SrCaZnBi2 (Cmc21)

This crystal was derived from SrCaZnAs2 (Cmc21; itself a constructed crystal) by replacing As by Bi.

The geometry is from r2SCAN (our DFT code, 500 eV cutoff) under symmetry constraints. Values from PBEsol (our DFT code), the machine-learned potential PET-OMat-S and the hybrid HISS (our DFT code) follow a separate relaxation.

Computing times, on virtual CPUs of a shared Intel Xeon server
Method | k-points | One run
r2SCAN (our DFT code) | 6×4×6 | 4.6 min on 1 CPU
PBEsol (our DFT code) | 6×4×6 | 2.7 min on 1 CPU
r2SCAN+D3(BJ)-ATM (our DFT code) | 6×4×6 | 3.3 min on 2 CPUs
HISS (our DFT code) | 4×2×4 | 3.2 min on 2 CPUs
HSE06 (VASP) | 4×2×4 | not given
PET-OMat-S | n/a | under 1 s on 1 CPU
One run is the wall time to compute the 10-atom cell from scratch, at fixed geometry with those k-points, plus any analysis of its bands, orbitals and charges, which differs between methods. Semilocal runs correct the energies, forces and stresses of HISS (our DFT code) for a coarse k-mesh, and a single run's time leaves them out.

Spin-orbit coupling is left out of the properties listed below, though the crystal holds Bi. HISS is a doubly range-separated hybrid on PBE, with exact exchange only at middle range.

The crystal is orthorhombic (Cmc21). Its primitive cell in POSCAR format:
SrCaZnBi2
1.0
0 0 -4.7072
-7.4074 0 0
0 9.0043 -2.3536
Ca Zn Bi Sr
2 2 4 2
Direct
0.0151 0.8072 0.9698
0.9849 0.3072 0.0302
0.4107 0.6482 0.1786
0.5893 0.1482 0.8214
0.1635 0.0456 0.673
0.8365 0.5456 0.327
0.4346 0.0306 0.1309
0.5654 0.5306 0.8691
0.2023 0.5199 0.5954
0.7977 0.0199 0.4046

Property | r2SCAN | PBEsol | PET-OMat-S | HISS
Band gap (eV) | 0.32 | 0.00 | n/a | 0.57
Formation energy (eV/atom) | −0.843 | −0.711 | −0.668 | n/a
Volume per atom (Å³) | 31.40 | 30.23 | 32.06 | 31.49
Bulk modulus (GPa) | n/a | 36 | 32 | n/a
Harmonic-mean electron mass (m_e) | 0.072 | n/a | n/a | 0.066
Harmonic-mean hole mass (m_e) | 0.16 | n/a | n/a | n/a
Shear modulus (GPa) | n/a | 22 | 20 | n/a

In r2SCAN the gap is nearly direct; the valence edge is mainly Bi p; the conduction edge is mainly Bi p and Zn s.

At 0 K, r2SCAN finds no imaginary vibration at the zone centre.